Relaxed point defects in YPd (Pm-3m)

Each is one defect in a periodic cell, named by the atoms that it adds and removes. Nearby atoms may have rearranged, and its site needn't be the most stable one. Unless it was free, the lattice is the bulk crystal's, which may come from another functional.

One interstitial H atom (HPd4Y4), relaxed in r2SCAN with the lattice free:
9
Lattice="-3.5276 -3.5276 -3.4925 -3.5276 -3.5275 3.4925 -3.5276 3.5276 3.4925" pbc="T T T"
Pd -5.287 -5.154 -1.596
Y -3.51 -3.377 -0.017
H -1.759 -1.626 -0.017
Pd -5.287 -5.154 1.563
Pd -5.287 -1.626 1.73
Y -7.037 -3.403 3.476
Y -3.536 -3.403 3.476
Y -3.536 0.151 3.476
Pd -5.287 -1.626 5.222
